Relaxed point defects in Pb4Zr3TiO12 (Pm)

Each is one defect in a periodic cell, named by the atoms that it adds and removes. Nearby atoms may have rearranged, and its site needn't be the most stable one. Unless it was free, the lattice is the bulk crystal's, which may come from another functional.

One interstitial Ti atom (O48Pb16Ti5Zr12, charge +3, atomic moments summing to 0.9 μB), loosely relaxed in r2SCAN:
81
Lattice="8.3105 0 5.8362 8.5351 0 -5.8078 0 11.5918 0" pbc="T T T"
O 6.948 4.426 -4.631
O 6.91 7.194 -4.56
Ti 10.751 5.807 -3.267
O 8.77 11.59 -3.347
O 4.779 5.813 -3.21
Ti 6.608 5.783 -3.186
O 8.958 5.763 -3.16
Zr 6.556 11.568 -3.196
Zr 10.773 11.558 -3.21
Pb 8.356 8.606 -3.127
Pb 8.443 2.905 -3.049
O 6.681 9.925 -2.008
O 6.87 4.41 -1.87
O 11.335 4.545 -1.944
O 11.082 7.228 -1.85
O 11.114 10.064 -1.887
O 6.73 1.515 -1.838
O 11.122 1.503 -1.814
Ti 13.382 5.082 -1.796
O 6.879 7.138 -1.781
O 8.884 3.141 -0.581
O 13.075 3.447 -0.461
Pb 8.522 5.627 -0.473
O 4.494 8.826 -0.456
Zr 10.9 2.989 -0.402
Zr 10.717 8.667 -0.353
O 8.705 8.888 -0.415
Zr 2.279 2.917 -0.332
Zr 6.533 2.93 -0.336
Zr 15.025 2.866 -0.257
Zr 14.918 8.534 -0.321
Zr 2.29 8.63 -0.288
Zr 6.567 8.625 -0.288
O 4.522 3.144 -0.242
Pb 4.172 5.671 -0.205
O 12.903 8.75 -0.156
Pb 12.631 11.393 -0.153
Pb 4.365 11.326 -0.097
Pb 8.568 11.407 -0.109
Pb 0.109 5.663 -0.017
Pb 12.477 6.076 0.521
O 6.602 10.39 0.82
O 10.757 10.392 0.845
O 2.398 10.295 0.907
O 2.319 4.606 0.971
O 6.936 4.553 0.999
O 15.235 10.122 0.992
O 15.105 1.378 1.074
O 11.114 1.615 1.091
O 2.454 1.566 1.15
O 6.694 1.651 1.22
O 10.896 4.538 1.242
O 2.517 7.285 1.225
O 10.792 7.29 1.306
O 6.693 7.397 1.32
O 4.589 5.667 2.245
O 4.489 0.084 2.305
Pb 4.285 2.497 2.365
Ti 6.668 5.842 2.392
O 12.855 11.354 2.422
O 8.673 11.572 2.357
Zr 10.736 0.064 2.588
Zr 6.532 11.501 2.621
Pb 8.269 2.832 2.677
Pb 12.41 3.112 2.654
Ti 10.418 5.845 2.779
O 8.623 5.965 2.812
Pb 4.182 8.436 2.75
Pb 8.656 8.754 2.801
Pb 12.633 8.767 2.885
O 6.525 4.209 3.757
O 6.593 9.861 3.837
O 10.724 9.98 3.812
O 10.863 1.589 3.937
O 6.664 1.408 4.027
O 10.876 4.433 3.958
O 10.875 7.162 4.034
O 5.997 6.784 4.168
O 8.575 8.496 5.231
O 8.58 3.087 5.334
Pb 8.298 11.477 5.808

One interstitial Pb atom (O48Pb17Ti4Zr12, charge +4), loosely relaxed in r2SCAN:
81
Lattice="8.3105 0 5.8362 8.5351 0 -5.8078 0 11.5918 0" pbc="T T T"
Pb 8.746 6.485 -5.022
O 7.005 1.534 -4.725
O 6.858 4.507 -4.646
O 6.771 7.246 -4.529
O 8.747 11.336 -3.408
Zr 6.568 0.045 -3.223
Zr 10.762 0.001 -3.208
Pb 8.382 3.11 -3.138
O 9.015 5.701 -3.071
Ti 10.95 5.67 -3.116
Ti 6.365 5.789 -3.117
Pb 8.559 8.932 -2.872
O 6.689 10.018 -1.951
O 10.904 1.562 -1.903
O 6.749 4.365 -1.925
O 10.899 9.976 -1.929
O 6.817 1.491 -1.8
O 11.153 4.386 -1.825
O 6.714 7.086 -1.767
O 11.063 7.121 -1.813
O 12.997 2.839 -0.496
O 4.454 2.997 -0.539
O 12.948 8.546 -0.515
O 4.475 8.564 -0.453
O 8.704 3.148 -0.355
Pb 12.684 5.87 -0.376
Zr 2.331 8.691 -0.371
O 8.708 8.717 -0.433
Zr 2.365 2.882 -0.267
Zr 10.702 2.92 -0.318
Zr 6.472 2.954 -0.322
Zr 14.979 3.001 -0.262
Pb 8.322 5.722 -0.295
Pb 4.04 5.76 -0.342
Zr 6.471 8.623 -0.326
Zr 10.746 8.675 -0.311
Zr 14.92 8.681 -0.344
Pb 8.291 11.584 -0.133
Pb 12.681 0.039 -0.032
Pb 4.235 11.479 -0.047
O 6.557 10.315 0.888
O 14.923 10.342 0.859
O 2.348 1.324 0.962
O 10.885 1.444 1.032
O 6.539 4.61 0.975
O 2.64 10.146 1.049
O 6.701 1.523 1.113
O 2.493 4.434 1.147
O 11.102 4.442 1.101
O 11.069 7.181 1.118
O 11.043 10.156 1.056
O 2.378 7.168 1.163
O 6.695 7.303 1.246
O 8.927 5.826 2.301
O 8.647 0.073 2.358
O 12.872 0.216 2.414
Ti 6.247 5.817 2.428
Ti 10.875 5.805 2.378
O 4.43 0.138 2.48
O 4.474 5.901 2.535
Pb 8.398 2.467 2.558
Zr 6.433 11.508 2.628
Zr 10.675 11.565 2.595
Pb 12.48 2.807 2.719
O 12.887 5.834 2.691
Pb 8.317 8.39 2.668
Pb 4.021 8.581 2.699
Pb 12.532 8.602 2.773
Pb 4.255 2.73 2.88
O 6.64 4.361 3.768
O 6.704 9.926 3.847
O 10.755 1.606 3.866
O 6.837 7.059 3.929
O 10.799 7.236 3.903
O 6.72 1.441 4.016
O 10.759 4.502 3.962
O 10.896 10.125 4.002
Pb 8.616 5.182 4.283
O 8.628 3.145 5.265
O 8.585 8.578 5.639
Pb 8.237 0.005 5.731

One interstitial Pb atom (O48Pb17Ti4Zr12, charge +2), loosely relaxed in r2SCAN:
81
Lattice="8.3105 0 5.8362 8.5351 0 -5.8078 0 11.5918 0" pbc="T T T"
O 6.943 1.503 -4.673
O 6.988 4.452 -4.711
O 6.921 7.196 -4.633
O 8.756 11.347 -3.386
Ti 6.59 5.815 -3.336
Zr 6.563 0.002 -3.224
Zr 10.755 11.504 -3.205
Pb 8.456 3.039 -3.116
Ti 10.43 5.817 -3.131
O 8.675 5.813 -3.042
Pb 8.405 8.687 -3.033
O 6.668 4.268 -1.969
O 6.633 9.895 -2.02
O 10.962 1.505 -1.893
O 10.933 7.206 -1.905
O 10.981 4.498 -1.83
O 6.653 7.039 -1.777
O 11.034 10.093 -1.766
O 6.787 1.333 -1.703
Pb 4.438 6.145 -1.168
O 8.719 2.956 -0.472
O 12.984 8.42 -0.497
O 8.69 8.609 -0.534
Zr 6.516 2.924 -0.359
O 12.952 2.896 -0.424
Pb 12.593 5.855 -0.437
O 4.518 8.488 -0.438
Zr 2.264 2.913 -0.322
Zr 15.005 2.93 -0.27
Zr 10.714 2.974 -0.338
Zr 10.694 8.611 -0.312
Zr 6.55 8.685 -0.26
Zr 14.993 8.659 -0.282
O 4.477 2.892 -0.25
Pb 8.281 5.845 -0.218
Zr 2.361 8.59 -0.223
Pb 4.162 0.02 -0.096
Pb 8.399 0.205 -0.133
Pb 12.54 11.525 -0.065
Pb 0.094 11.549 -0.036
O 2.303 1.261 0.907
O 10.833 1.312 0.941
O 15.035 10.244 0.94
O 6.589 10.338 0.866
O 10.834 7.035 1.037
O 6.861 1.491 1.123
O 6.707 4.46 1.115
O 10.982 10.05 1.117
O 2.613 10.104 1.083
O 1.936 4.317 1.23
O 10.936 4.28 1.239
O 2.346 7.051 1.179
O 6.846 7.239 1.235
Pb 4.371 4.811 1.388
O 4.455 0.134 2.407
O 12.865 11.529 2.408
O 8.806 5.675 2.492
Ti 10.586 5.782 2.465
O 13.04 5.761 2.459
Zr 10.67 0.05 2.632
O 8.657 11.424 2.551
Zr 6.535 11.516 2.598
Pb 8.289 3.042 2.679
Pb 12.48 3.113 2.695
Pb 12.573 8.945 2.694
Ti 6.776 5.994 2.8
Pb 4.181 8.54 2.816
Pb 8.602 8.786 2.916
Pb 4.394 2.344 3.064
O 4.955 6.272 3.064
O 6.545 9.868 3.789
O 10.881 1.592 3.894
O 6.759 4.412 3.931
O 10.845 7.207 3.858
O 6.479 1.497 3.96
O 10.969 4.44 3.956
O 10.953 10.093 4.009
O 7.191 7.188 4.118
O 8.588 2.9 5.218
O 8.689 8.933 5.398
Pb 8.493 5.672 5.665

One interstitial Pb atom (O48Pb17Ti4Zr12, charge +3, atomic moments summing to 0.9 μB), loosely relaxed in r2SCAN:
81
Lattice="8.3105 0 5.8362 8.5351 0 -5.8078 0 11.5918 0" pbc="T T T"
O 6.94 1.457 -4.707
O 6.973 4.423 -4.689
O 6.97 7.153 -4.681
Ti 6.653 5.811 -3.377
O 8.776 11.343 -3.391
Zr 6.582 0.008 -3.213
Zr 10.782 11.52 -3.196
Pb 8.436 3.036 -3.07
O 8.73 5.752 -3.094
Ti 10.495 5.805 -3.093
Pb 8.405 8.72 -3.033
O 6.651 9.929 -1.972
O 10.946 1.547 -1.914
O 6.671 4.303 -1.917
O 10.918 7.232 -1.903
O 6.681 7.066 -1.831
O 11.043 10.101 -1.756
O 6.823 1.382 -1.74
O 10.942 4.524 -1.743
Pb 4.458 6.257 -1.349
O 4.526 8.472 -0.509
O 8.683 8.626 -0.504
O 12.942 2.906 -0.425
O 8.71 3.018 -0.444
Pb 12.587 5.831 -0.364
O 12.952 8.413 -0.433
Zr 2.284 2.902 -0.334
Zr 6.539 2.884 -0.346
Zr 14.99 2.918 -0.268
Zr 10.701 2.961 -0.314
Pb 8.267 5.796 -0.267
Zr 10.699 8.613 -0.289
Zr 14.952 8.672 -0.279
O 4.493 2.881 -0.178
Zr 2.362 8.575 -0.224
Zr 6.567 8.674 -0.238
Pb 4.161 0.009 -0.082
Pb 8.417 0.097 -0.07
Pb 12.532 11.54 -0.082
Pb 0.092 11.567 -0.016
O 2.285 1.217 0.867
O 10.82 1.285 0.933
O 6.571 10.286 0.936
O 10.778 6.987 1.012
O 15.042 10.183 1.018
O 6.895 1.446 1.1
Pb 4.403 4.955 1.085
O 2.668 10.058 1.121
O 10.965 10.057 1.129
O 6.683 4.394 1.197
O 2.479 7.056 1.205
O 6.75 7.16 1.197
O 2.234 4.309 1.31
O 10.921 4.259 1.277
O 4.448 0.222 2.419
O 13.077 5.769 2.377
O 12.87 11.508 2.428
O 8.748 5.673 2.514
Ti 10.524 5.777 2.452
O 8.657 11.423 2.528
Zr 10.666 0.053 2.646
Zr 6.492 11.552 2.619
Pb 8.26 3.016 2.695
Pb 12.504 3.147 2.695
Pb 12.635 9.053 2.681
Ti 6.723 5.946 2.767
Pb 4.104 8.47 2.768
O 4.82 6.041 2.947
Pb 8.573 8.828 2.947
Pb 4.325 2.514 3.013
O 10.814 7.197 3.836
O 6.521 1.582 3.915
O 10.901 1.617 3.887
O 6.582 9.961 3.88
O 6.799 4.451 4.017
O 11.023 4.459 3.976
O 10.925 10.103 4.031
O 7.011 7.191 4.067
O 8.615 2.942 5.317
O 8.688 8.825 5.391
Pb 8.396 5.712 5.584

One interstitial Pb atom (O48Pb17Ti4Zr12, charge +1, atomic moments summing to 0.7 μB), relaxed in r2SCAN:
81
Lattice="8.3105 0 5.8362 8.5351 0 -5.8078 0 11.5918 0" pbc="T T T"
O 6.95 1.504 -4.66
O 7.029 4.43 -4.728
O 6.952 7.203 -4.65
Ti 6.62 5.807 -3.365
O 8.755 11.34 -3.384
Zr 6.575 0.001 -3.219
Zr 10.757 11.512 -3.192
Pb 8.48 3.045 -3.124
O 8.695 5.784 -3.058
Ti 10.452 5.803 -3.119
Pb 8.405 8.664 -3.025
O 6.681 4.267 -1.96
O 6.627 9.883 -2.027
O 10.918 1.514 -1.885
O 10.928 7.21 -1.892
O 10.957 4.495 -1.797
O 6.679 7.053 -1.8
O 11.036 10.096 -1.754
O 6.798 1.317 -1.69
Pb 4.436 6.219 -1.191
O 12.979 8.413 -0.49
O 8.695 8.629 -0.522
Zr 6.519 2.911 -0.362
O 12.96 2.922 -0.389
O 8.716 2.958 -0.44
Pb 12.61 5.843 -0.399
O 4.503 8.559 -0.389
Zr 2.279 2.917 -0.327
O 4.484 2.86 -0.263
Zr 15.019 2.919 -0.277
Zr 10.711 2.973 -0.325
Zr 10.696 8.607 -0.305
Zr 6.55 8.687 -0.254
Zr 14.995 8.657 -0.292
Pb 8.268 5.819 -0.23
Zr 2.339 8.589 -0.219
Pb 4.162 0.004 -0.078
Pb 8.409 0.185 -0.116
Pb 12.546 11.527 -0.06
Pb 0.11 11.538 -0.038
O 2.31 1.277 0.925
O 10.842 1.303 0.943
O 15.023 10.249 0.932
O 6.625 10.341 0.857
O 6.854 1.488 1.136
O 6.726 4.443 1.111
O 10.847 7.039 1.056
O 2.551 10.123 1.077
O 10.994 10.05 1.123
O 1.923 4.32 1.223
O 2.33 7.068 1.194
O 6.838 7.227 1.216
O 10.916 4.28 1.253
Pb 4.367 4.827 1.327
O 4.452 0.081 2.382
O 13.092 5.687 2.362
O 12.872 11.519 2.413
O 8.788 5.659 2.48
Ti 10.561 5.788 2.484
O 8.662 11.43 2.542
Zr 10.67 0.061 2.641
Zr 6.521 11.51 2.606
Pb 8.291 3.041 2.67
Pb 12.512 3.16 2.676
Pb 12.58 8.96 2.708
Ti 6.747 5.987 2.793
Pb 4.168 8.539 2.8
Pb 8.616 8.76 2.912
Pb 4.379 2.408 3.056
O 4.942 6.286 3.054
O 6.529 9.863 3.786
O 10.872 1.594 3.899
O 6.743 4.396 3.919
O 10.694 7.244 3.87
O 6.511 1.463 3.985
O 10.974 4.455 3.959
O 10.943 10.096 4.006
O 7.194 7.181 4.106
O 8.601 2.912 5.212
O 8.668 8.966 5.397
Pb 8.518 5.659 5.656

O in place of one Zr atom (O49Pb16Ti4Zr11, charge +2), loosely relaxed in r2SCAN:
80
Lattice="8.3105 0 5.8362 8.5351 0 -5.8078 0 11.5918 0" pbc="T T T"
O 6.907 10.115 -4.678
O 7.084 4.314 -4.482
O 8.776 0.2 -3.468
Ti 10.687 5.816 -3.363
O 8.923 6.07 -3.327
Zr 6.547 0.084 -3.212
O 4.819 5.637 -3.194
Ti 6.605 5.778 -3.23
Zr 10.783 11.518 -3.237
Pb 8.538 3.043 -3.056
Pb 8.488 8.655 -3.051
Pb 12.508 2.927 -2.819
O 10.832 9.758 -2.125
O 6.82 1.713 -1.962
O 10.824 4.404 -2.03
O 6.678 7.339 -2.024
O 11.353 1.19 -1.812
O 7.057 4.494 -1.719
O 11.306 6.99 -1.717
O 6.904 10.269 -1.721
O 4.476 3.226 -0.468
O 8.763 8.471 -0.51
O 4.527 8.792 -0.458
O 13.124 3.763 -0.393
O 12.937 8.939 -0.426
Zr 2.31 2.891 -0.334
Zr 6.386 2.95 -0.34
Zr 15.031 3.023 -0.277
Pb 11.798 5.391 -0.346
Zr 6.533 8.641 -0.337
Zr 2.335 8.668 -0.343
Zr 10.772 8.707 -0.319
Zr 14.94 8.657 -0.253
Pb 12.746 11.544 -0.169
Pb 8.351 5.817 -0.099
O 10.412 2.356 0.019
Pb 4.259 5.792 -0.013
Pb 8.36 11.438 -0.018
Pb 4.237 11.54 -0.05
O 9.103 2.186 0.122
O 2.341 10.338 0.786
O 10.703 10.412 0.791
O 6.589 1.3 0.861
O 14.923 1.37 0.915
O 11.1 1.682 1.008
O 2.372 4.565 1.023
O 6.653 7.034 0.971
O 2.634 1.503 1.112
O 11.115 7.131 1.109
O 15.05 7.057 1.057
O 6.866 10.084 1.107
O 6.958 4.296 1.158
O 10.837 4.519 1.304
O 2.634 7.315 1.253
O 8.671 0.181 2.346
O 4.499 11.292 2.315
O 4.678 5.644 2.407
O 12.83 11.552 2.382
Zr 6.478 0.046 2.639
Pb 12.442 3.268 2.573
Ti 6.451 5.802 2.636
O 8.735 6.054 2.559
Pb 8.349 3.017 2.74
Ti 10.498 5.848 2.712
Pb 12.712 8.271 2.737
Zr 10.709 11.526 2.667
Pb 4.27 8.539 2.796
Pb 8.338 8.659 2.838
O 6.507 7.31 3.811
O 10.673 9.94 3.809
O 6.429 1.681 3.869
O 10.669 4.366 3.884
O 10.856 1.47 3.999
O 6.914 4.51 3.975
O 11.015 7.173 3.968
O 6.756 10.161 4.036
O 8.618 8.422 5.349
O 8.598 2.825 5.468
Pb 8.307 5.868 5.672
Pb 8.312 0.029 5.784

O in place of one Zr atom (O49Pb16Ti4Zr11, charge +4), loosely relaxed in r2SCAN:
80
Lattice="8.3105 0 5.8362 8.5351 0 -5.8078 0 11.5918 0" pbc="T T T"
O 6.927 10.078 -4.626
O 7.013 4.286 -4.488
O 8.807 0.273 -3.475
Zr 10.848 -0.001 -3.312
Ti 10.629 5.892 -3.284
O 8.869 6.031 -3.313
Zr 6.572 0.097 -3.236
O 4.78 5.712 -3.194
Ti 6.569 5.763 -3.218
Pb 8.552 3.074 -3.07
Pb 8.459 8.722 -3.027
Pb 12.507 3.331 -2.671
O 11.597 1.569 -2.205
O 6.778 1.755 -2.061
O 6.666 7.376 -2.043
O 10.866 9.969 -2.011
O 10.808 4.495 -1.867
O 11.246 7.052 -1.773
O 7.009 4.515 -1.723
O 6.939 10.327 -1.668
O 13.15 3.885 -0.553
O 8.737 8.519 -0.487
Zr 6.407 2.884 -0.364
O 4.488 3.188 -0.418
O 4.518 8.788 -0.425
O 12.926 8.968 -0.397
Zr 2.322 2.886 -0.303
Zr 15.079 3.025 -0.295
Zr 2.345 8.643 -0.34
Zr 6.519 8.555 -0.3
Zr 10.753 8.762 -0.336
Pb 11.796 5.491 -0.208
Zr 14.934 8.676 -0.242
Pb 12.835 0.017 -0.116
O 10.357 2.267 -0.071
Pb 8.351 5.748 -0.127
Pb 4.294 11.424 -0.134
Pb 0.134 0.02 -0.043
O 9.05 1.97 0.047
Pb 4.299 5.69 0.036
Pb 8.316 11.305 0.048
O 6.558 1.168 0.765
O 2.594 1.268 0.836
O 14.841 1.296 0.789
O 11.117 1.63 0.911
O 10.55 10.374 0.887
O 6.547 6.916 0.956
O 15.043 7.054 1.042
O 2.306 10.178 0.952
O 7.124 4.163 1.101
O 11.137 7.127 1.068
O 2.622 7.142 1.174
O 6.871 10.016 1.157
O 2.481 4.315 1.325
O 10.816 4.499 1.406
O 4.501 11.174 2.238
O 12.826 11.554 2.322
O 8.61 0.218 2.4
O 4.818 5.148 2.449
O 8.691 6.077 2.545
Zr 6.414 0.104 2.648
Pb 12.418 3.167 2.595
Pb 8.462 2.96 2.666
Ti 6.66 5.796 2.723
Pb 12.771 8.226 2.685
Zr 10.694 11.572 2.664
Ti 10.478 5.83 2.787
Pb 4.261 8.717 2.811
Pb 8.392 8.762 2.878
O 6.155 1.865 3.699
O 10.873 1.674 3.812
O 6.451 7.274 3.794
O 10.965 7.297 3.865
O 7.064 4.525 4.017
O 10.622 10.124 3.977
O 6.695 10.203 4.046
O 10.633 4.504 4.067
O 8.597 8.408 5.332
O 8.589 2.702 5.512
Pb 8.321 5.927 5.745

O in place of one Zr atom (O49Pb16Ti4Zr11, charge -2), loosely relaxed in r2SCAN:
80
Lattice="8.3105 0 5.8362 8.5351 0 -5.8078 0 11.5918 0" pbc="T T T"
O 6.871 7.221 -4.621
O 8.789 0.126 -3.415
O 8.906 5.872 -3.412
Ti 10.701 5.823 -3.267
Zr 10.795 11.477 -3.274
Zr 6.506 0.045 -3.218
Ti 6.687 5.689 -3.144
Pb 8.42 8.581 -3.068
O 4.892 5.862 -3.041
Pb 12.575 3.017 -2.892
Pb 8.946 2.72 -2.747
O 11.031 1.49 -2.058
O 10.976 4.45 -2.002
O 6.83 1.568 -1.902
O 10.977 7.18 -1.892
O 6.733 10.044 -1.911
O 10.934 9.979 -1.936
O 7.041 4.414 -1.768
O 6.977 7.176 -1.844
O 4.518 3.005 -0.557
O 13.053 2.975 -0.504
O 4.562 8.558 -0.512
O 8.765 2.355 -0.431
O 8.767 8.635 -0.39
O 12.933 8.625 -0.44
Zr 2.345 8.652 -0.366
Pb 12.464 0.611 -0.336
Zr 2.342 2.936 -0.328
Zr 6.466 2.89 -0.311
Pb 12.357 5.355 -0.311
Zr 6.553 8.646 -0.315
Zr 14.911 8.648 -0.267
Zr 15.059 2.987 -0.224
Pb 4.143 5.79 -0.214
Zr 10.795 8.684 -0.244
Pb 8.363 5.825 -0.137
Pb 4.35 0.003 0.049
Pb 8.564 11.405 -0.032
O 9.902 2.697 0.427
O 10.603 1.475 0.806
O 15.099 1.337 0.947
O 2.577 1.356 0.908
O 10.789 10.376 0.904
O 6.491 1.341 0.984
O 2.586 10.151 0.961
O 6.846 4.361 1.127
O 2.513 4.451 1.082
O 6.785 7.101 1.096
O 2.596 7.176 1.119
O 6.689 10.085 1.102
O 15.222 10.154 1.088
O 15.126 4.476 1.18
O 10.934 7.308 1.301
O 11.071 4.617 1.366
O 8.662 0.067 2.347
O 12.811 0.216 2.376
O 4.488 11.505 2.425
O 4.643 5.795 2.505
Zr 6.513 0.009 2.635
Ti 6.422 5.762 2.613
Ti 10.529 5.848 2.641
O 8.739 5.859 2.588
Zr 10.716 11.552 2.646
Pb 12.403 3.152 2.681
Pb 12.722 8.221 2.744
Pb 8.376 2.998 2.837
Pb 4.107 8.463 2.813
Pb 8.283 8.54 2.783
O 10.745 1.709 3.755
O 6.698 4.426 3.948
O 6.637 7.239 3.893
O 10.766 10.085 3.947
O 6.712 1.546 3.957
O 10.886 4.494 4.018
O 10.987 7.184 3.995
O 6.759 10.1 4.036
O 8.645 2.998 5.377
O 8.645 8.48 5.385
Pb 8.276 5.889 5.738
Pb 8.211 11.567 5.732

O in place of one Zr atom (O49Pb16Ti4Zr11, charge -4), loosely relaxed in r2SCAN:
80
Lattice="8.3105 0 5.8362 8.5351 0 -5.8078 0 11.5918 0" pbc="T T T"
O 8.969 5.847 -3.392
O 8.814 11.562 -3.426
Ti 10.785 5.806 -3.282
Zr 10.809 11.47 -3.274
Ti 6.437 5.782 -3.209
Pb 8.377 3.013 -3.127
Zr 6.624 11.584 -3.146
Pb 8.503 8.483 -2.986
Pb 12.49 2.76 -2.731
O 6.664 4.322 -2.062
O 11.108 4.424 -2.089
O 10.882 9.818 -2.078
O 6.812 7.127 -1.896
O 6.822 9.968 -1.927
O 6.941 1.507 -1.798
O 11.046 7.095 -1.837
O 11.058 1.181 -1.716
O 2.662 7.019 -1.742
O 2.465 1.312 -1.636
O 8.665 3.453 -0.731
O 8.782 8.519 -0.507
O 4.586 8.576 -0.531
O 12.958 8.666 -0.503
O 4.529 3.013 -0.44
Pb 12.427 5.435 -0.407
Zr 2.449 2.962 -0.324
Zr 6.554 2.964 -0.298
O 13.069 3.028 -0.343
Zr 15.082 2.956 -0.325
Zr 10.811 8.641 -0.293
Zr 14.956 8.645 -0.282
Zr 2.34 8.659 -0.346
Zr 6.607 8.693 -0.301
Pb 12.587 0.274 -0.103
Pb 9.12 0.383 -0.112
Pb 4.269 5.858 -0.123
Pb 4.371 0.23 0.021
Pb 8.538 5.831 -0.006
O 8.606 2.575 0.427
O 2.503 10.3 0.799
O 10.917 10.321 0.829
O 2.51 4.624 0.936
O 6.293 1.39 1.046
O 15.136 10.231 1.005
O 15.182 1.502 1.144
O 6.741 4.525 1.074
O 15.202 4.491 1.112
O 10.988 4.619 1.14
O 6.812 7.176 1.136
O 11.021 1.366 1.189
O 2.637 1.547 1.193
O 15.154 7.192 1.163
O 2.649 7.297 1.192
O 6.728 10.038 1.156
O 10.873 7.329 1.304
Pb 12.339 3.048 2.145
O 8.725 0.073 2.338
O 4.631 5.872 2.446
O 8.828 5.738 2.492
O 4.503 11.375 2.471
Zr 6.557 0.033 2.555
Ti 6.41 5.801 2.582
Ti 10.676 5.826 2.608
O 12.961 5.885 2.578
O 12.922 11.514 2.608
Pb 8.278 8.633 2.724
Zr 10.759 11.561 2.717
Pb 4.189 8.548 2.791
Pb 12.623 8.475 2.825
Pb 8.598 3.26 2.85
O 10.784 9.774 3.724
O 10.778 4.221 3.768
O 6.685 4.415 3.896
O 6.669 7.24 3.882
O 6.844 10.077 3.995
O 6.686 1.42 4.083
O 8.691 3.057 5.449
O 8.65 8.532 5.451
Pb 8.21 11.559 5.696
Pb 8.325 5.836 5.822

O in place of one Zr atom (O49Pb16Ti4Zr11, charge +1, atomic moments summing to 0.9 μB), loosely relaxed in r2SCAN:
80
Lattice="8.3105 0 5.8362 8.5351 0 -5.8078 0 11.5918 0" pbc="T T T"
O 7.081 4.315 -4.483
O 8.776 0.171 -3.451
Ti 10.691 5.811 -3.359
O 8.927 6.053 -3.328
Zr 6.532 0.065 -3.213
O 4.814 5.657 -3.195
Ti 6.595 5.773 -3.222
Zr 10.793 11.518 -3.235
Pb 8.521 3.033 -3.049
Pb 8.466 8.658 -3.039
Pb 12.507 2.902 -2.811
O 10.841 9.762 -2.114
O 10.834 4.396 -2.028
O 6.7 7.299 -2.007
O 6.826 1.679 -1.939
O 11.351 1.179 -1.818
O 6.807 10.172 -1.811
O 7.048 4.473 -1.726
O 11.299 6.979 -1.716
O 4.484 3.22 -0.46
O 8.77 8.487 -0.515
O 12.949 8.914 -0.466
O 13.122 3.747 -0.386
O 4.523 8.755 -0.443
Zr 2.319 2.896 -0.332
Zr 6.395 2.937 -0.322
Zr 15.039 3.023 -0.279
Pb 11.802 5.383 -0.343
Zr 2.337 8.668 -0.34
Zr 6.538 8.657 -0.332
Zr 10.785 8.698 -0.314
Zr 14.943 8.655 -0.268
Pb 12.715 11.569 -0.173
Pb 8.339 5.807 -0.104
Pb 8.42 11.467 -0.075
O 10.354 2.454 0.018
Pb 4.274 5.792 -0.001
Pb 4.255 11.527 -0.033
O 9.024 2.396 0.128
O 2.351 10.323 0.794
O 10.779 10.368 0.834
O 6.551 1.309 0.888
O 14.951 1.384 0.927
O 11.01 1.694 0.982
O 2.386 4.553 1.035
O 6.659 7.02 0.965
O 2.637 1.491 1.103
O 11.124 7.13 1.105
O 15.061 7.063 1.059
O 6.852 10.071 1.099
O 15.208 10.135 1.118
O 6.941 4.3 1.168
O 2.625 7.302 1.247
O 10.866 4.527 1.324
O 4.509 11.266 2.302
O 12.822 0.041 2.371
O 8.674 0.167 2.359
O 4.677 5.653 2.411
Zr 6.496 0.035 2.616
Pb 12.436 3.228 2.568
Ti 6.454 5.799 2.635
O 8.745 6.039 2.558
Pb 8.361 3.01 2.747
Ti 10.509 5.845 2.721
Zr 10.699 11.537 2.663
Pb 12.724 8.273 2.756
Pb 4.276 8.564 2.792
Pb 8.338 8.667 2.824
O 6.525 7.313 3.799
O 10.689 9.963 3.828
O 6.445 1.666 3.88
O 10.684 4.379 3.901
O 10.851 1.504 3.98
O 6.9 4.518 3.983
O 11.017 7.189 3.957
O 6.773 10.145 4.022
O 8.623 8.417 5.342
O 8.606 2.843 5.477
Pb 8.306 5.866 5.682
Pb 8.305 0.029 5.791

O in place of one Zr atom (O49Pb16Ti4Zr11, charge +3, atomic moments summing to 0.9 μB), loosely relaxed in r2SCAN:
80
Lattice="8.3105 0 5.8362 8.5351 0 -5.8078 0 11.5918 0" pbc="T T T"
O 6.882 10.084 -4.674
O 7.056 4.271 -4.486
O 8.798 0.213 -3.463
Ti 10.656 5.848 -3.303
O 8.895 6.001 -3.309
Zr 10.843 11.577 -3.3
Zr 6.57 0.069 -3.229
O 4.794 5.706 -3.186
Ti 6.579 5.756 -3.213
Pb 8.59 3.064 -3.006
Pb 8.423 8.703 -3.015
Pb 12.634 3.252 -2.58
O 11.498 1.582 -2.225
O 6.834 1.689 -1.987
O 6.707 7.304 -2.006
O 10.869 9.981 -1.964
O 10.861 4.444 -1.905
O 11.242 7.025 -1.768
O 6.809 10.195 -1.785
O 7.021 4.472 -1.735
O 4.48 3.179 -0.456
O 13.16 3.875 -0.482
O 8.74 8.518 -0.469
O 4.506 8.75 -0.444
O 12.943 8.921 -0.436
Zr 2.333 2.894 -0.305
Zr 6.406 2.903 -0.336
Zr 15.11 3.022 -0.265
Zr 2.344 8.638 -0.34
Zr 6.519 8.618 -0.296
Zr 10.755 8.742 -0.309
Zr 14.943 8.653 -0.262
Pb 11.768 5.466 -0.221
O 10.381 2.404 -0.083
Pb 8.31 5.787 -0.141
Pb 4.285 11.415 -0.119
Pb 8.356 11.416 -0.079
Pb 12.839 11.529 -0.085
Pb 0.139 0.005 -0.047
Pb 4.311 5.71 0.04
O 9.045 2.363 0.068
O 2.548 1.229 0.791
O 6.531 1.229 0.816
O 14.886 1.294 0.79
O 11.049 1.618 0.844
O 6.536 6.936 0.957
O 2.342 10.126 0.998
O 10.725 10.259 1.008
O 7.054 4.22 1.127
O 15.064 7.048 1.056
O 11.145 7.097 1.071
O 6.826 10.054 1.141
O 2.418 4.337 1.247
O 2.636 7.128 1.167
O 10.833 4.477 1.428
O 12.828 0.065 2.325
O 4.488 11.204 2.254
O 8.615 0.259 2.464
O 4.784 5.132 2.47
O 8.69 6.068 2.529
Zr 6.427 0.111 2.612
Pb 12.453 3.109 2.574
Pb 8.549 3.009 2.667
Ti 6.644 5.769 2.702
Pb 12.79 8.224 2.7
Zr 10.665 11.567 2.668
Ti 10.477 5.835 2.781
Pb 4.244 8.726 2.817
Pb 8.335 8.768 2.838
O 5.993 1.901 3.7
O 10.881 1.734 3.753
O 6.463 7.276 3.767
O 10.965 7.312 3.848
O 7.047 4.526 4.02
O 6.698 10.201 4.03
O 10.582 4.525 4.071
O 10.63 10.188 4.052
O 8.6 8.399 5.321
O 8.594 2.66 5.412
Pb 8.352 5.911 5.745
